Relaxed structures: Im-3m Na(110) on P63/mmc Ta2GaC(0001)

6 cells of Na(110) on 9 of Ta2GaC(0001), with [001] along [5-4-10]; the film is strained by +3.3% and −2.6% in the plane and +0.7% along its normal. The learned potential PET-MAD placed the film on the substrate, for up to three pairs of terminations. DFT then relaxed up to 6 Å on each side of the interface, with the rest of the substrate held and the rest of the film rigid, and the same atoms of each slab alone.

The interface (C18Ga18Na24Ta36), relaxed in r2SCAN+rVV10:
96
Lattice="-1.5483 8.0451 0 -9.2897 0 0 0 0 38.4" pbc="T T F"
Ga -9.288 1.788 7.597
Ga -6.191 1.788 7.597
Ga -3.094 1.788 7.597
Ga -7.739 4.469 7.597
Ga -4.643 4.469 7.597
Ga -1.546 4.469 7.597
Ga -9.288 7.151 7.597
Ga -6.191 7.151 7.597
Ga -3.094 7.151 7.597
Ta -7.74 0.899 9.723
Ta -4.644 0.899 9.723
Ta -1.547 0.899 9.723
Ta -9.288 3.58 9.723
Ta -6.192 3.58 9.723
Ta -3.095 3.58 9.723
Ta -7.74 6.262 9.723
Ta -4.644 6.262 9.723
Ta -1.547 6.262 9.723
C -9.288 0.003 10.958
C -6.191 0.003 10.958
C -3.095 0.003 10.958
C -7.739 2.685 10.958
C -4.643 2.685 10.958
C -1.546 2.685 10.958
C -9.288 5.367 10.958
C -6.191 5.367 10.958
C -3.095 5.367 10.958
Ta -9.29 1.792 12.216
Ta -6.193 1.792 12.216
Ta -3.097 1.792 12.216
Ta -7.741 4.474 12.216
Ta -4.645 4.474 12.216
Ta -1.548 4.474 12.216
Ta -9.29 7.156 12.216
Ta -6.193 7.156 12.216
Ta -3.097 7.156 12.216
Ga -7.742 0.894 14.369
Ga -4.645 0.894 14.369
Ga -1.548 0.894 14.369
Ga -9.29 3.576 14.369
Ga -6.193 3.576 14.369
Ga -3.097 3.576 14.369
Ga -7.742 6.257 14.369
Ga -4.645 6.257 14.369
Ga -1.548 6.257 14.369
Ta -9.284 1.79 16.529
Ta -6.188 1.797 16.531
Ta -3.09 1.79 16.526
Ta -7.733 4.474 16.53
Ta -4.64 4.474 16.53
Ta -1.54 4.471 16.522
Ta -9.283 7.158 16.525
Ta -6.188 7.156 16.528
Ta -3.092 7.153 16.526
C -6.192 0.011 17.772
C -7.734 2.683 17.779
C -4.641 2.685 17.777
C -1.534 2.675 17.771
C -9.28 5.367 17.77
C -6.192 5.367 17.779
C -3.098 5.355 17.773
C -4.639 8.044 17.773
C -1.548 8.037 17.774
Ta -7.755 0.894 18.981
Ta -4.645 0.9 18.974
Ta -1.545 0.885 18.986
Ta -9.275 3.586 18.975
Ta -6.189 3.583 18.995
Ta -3.08 3.557 18.971
Ta -1.554 6.236 18.965
Ta -7.744 6.283 18.974
Ta -4.648 6.254 18.983
Na -6.373 1.634 21.813
Na -0.938 2.661 21.836
Na -4.032 4.458 21.83
Na -7.526 5.111 21.846
Na -4.843 8.003 21.82
Na -10.501 7.201 21.863
Na -3.745 2.145 24.912
Na -1.167 4.831 24.911
Na -7.857 7.474 24.904
Na -0.414 0.779 25.03
Na -7.119 3.414 25.025
Na -4.539 6.134 25.035
Na -3.388 0.099 28
Na -6.743 1.439 28
Na -0.808 2.78 28
Na -4.162 4.121 28
Na -7.517 5.462 28
Na -1.582 6.803 28
Na -0.42 0.773 30.975
Na -3.775 2.114 30.975
Na -7.13 3.455 30.975
Na -1.195 4.796 30.975
Na -4.549 6.136 30.975
Na -7.904 7.477 30.975

The strained slab of Im-3m Na(110) alone (Na24), relaxed in r2SCAN+rVV10:
24
Lattice="-1.5483 8.0451 0 -9.2897 0 0 0 0 22.4" pbc="T T F"
Na -3.26 0.085 6.527
Na -6.614 1.431 6.52
Na -0.681 2.768 6.524
Na -4.034 4.11 6.524
Na -7.392 5.451 6.524
Na -1.453 6.793 6.522
Na -0.37 0.755 9.655
Na -3.722 2.099 9.653
Na -7.078 3.438 9.655
Na -1.142 4.781 9.652
Na -4.499 6.118 9.656
Na -7.852 7.465 9.653
Na -3.39 0.088 12.662
Na -6.745 1.429 12.662
Na -0.809 2.77 12.662
Na -4.164 4.111 12.662
Na -7.519 5.451 12.662
Na -1.584 6.792 12.662
Na -0.422 0.762 15.636
Na -3.777 2.103 15.636
Na -7.131 3.444 15.636
Na -1.196 4.785 15.636
Na -4.551 6.126 15.636
Na -7.906 7.467 15.636

The interface (C18Ga18Na24Ta36), relaxed in r2SCAN+rVV10:
96
Lattice="-1.5483 8.0451 0 -9.2897 0 0 0 0 36" pbc="T T F"
Ta -9.286 1.79 6.506
Ta -6.189 1.79 6.506
Ta -3.093 1.79 6.506
Ta -7.738 4.471 6.506
Ta -4.641 4.471 6.506
Ta -1.544 4.471 6.506
Ta -9.286 7.153 6.506
Ta -6.189 7.153 6.506
Ta -3.093 7.153 6.506
C -9.285 0.001 7.776
C -6.189 0.001 7.776
C -3.092 0.001 7.776
C -7.737 2.683 7.776
C -4.64 2.683 7.776
C -1.544 2.683 7.776
C -9.285 5.364 7.776
C -6.189 5.364 7.776
C -3.092 5.364 7.776
Ta -7.739 0.895 9.016
Ta -4.643 0.895 9.016
Ta -1.546 0.895 9.016
Ta -9.288 3.577 9.016
Ta -6.191 3.577 9.016
Ta -3.095 3.577 9.016
Ta -7.739 6.259 9.016
Ta -4.643 6.259 9.016
Ta -1.546 6.259 9.016
Ga -9.29 1.788 11.147
Ga -6.193 1.788 11.147
Ga -3.097 1.788 11.147
Ga -7.742 4.47 11.147
Ga -4.645 4.47 11.147
Ga -1.548 4.47 11.147
Ga -9.29 7.151 11.147
Ga -6.193 7.151 11.147
Ga -3.097 7.151 11.147
Ta -7.75 0.861 13.292
Ta -4.633 0.872 13.316
Ta -1.553 0.865 13.318
Ta -6.191 3.549 13.274
Ta -3.084 3.547 13.319
Ta -9.312 3.552 13.295
Ta -4.648 6.24 13.295
Ta -1.553 6.227 13.307
Ta -7.74 6.252 13.283
C -7.769 2.637 14.488
C -4.639 2.655 14.535
C -9.306 5.333 14.533
C -6.199 5.375 14.512
C -7.743 8.042 14.539
C -1.558 8.015 14.546
C -1.54 2.668 14.561
C -3.093 5.333 14.558
C -4.659 8.037 14.571
Ta -6.228 1.799 15.737
Ta -7.736 4.434 15.651
Ta -4.67 4.46 15.71
Ta -9.29 7.12 15.728
Ta -3.122 7.127 15.74
Ta -9.291 1.766 15.767
Ta -3.095 1.798 15.799
Ta -1.567 4.452 15.826
Ta -6.218 7.145 15.803
Ga -8.177 3.096 17.922
Ga -7.734 5.896 17.927
Ga -7.179 0.502 17.995
Ga -4.637 1.257 18.036
Ga -3.48 3.748 18.03
Ga -4.976 5.943 18.002
Ga -1.497 6.454 18.018
Ga -2.186 0.128 18.238
Ga -1.341 2.508 18.157
Na -6.027 3.426 19.824
Na -9.02 0.733 20.233
Na -9.544 4.671 20.158
Na -6.751 7.351 20.294
Na -3.346 5.911 20.462
Na -2.999 1.954 20.575
Na -5.806 1.184 23.412
Na -9.167 2.496 23.45
Na -6.546 5.105 23.355
Na -9.885 6.519 23.399
Na -3.993 7.816 23.538
Na -3.186 3.848 23.585
Na -8.759 0.455 26.468
Na -2.824 1.796 26.468
Na -6.179 3.137 26.468
Na -9.534 4.477 26.468
Na -3.598 5.818 26.468
Na -6.953 7.159 26.468
Na -5.792 1.129 29.442
Na -9.146 2.47 29.442
Na -3.211 3.811 29.442
Na -6.566 5.152 29.442
Na -9.92 6.493 29.442
Na -3.985 7.833 29.442
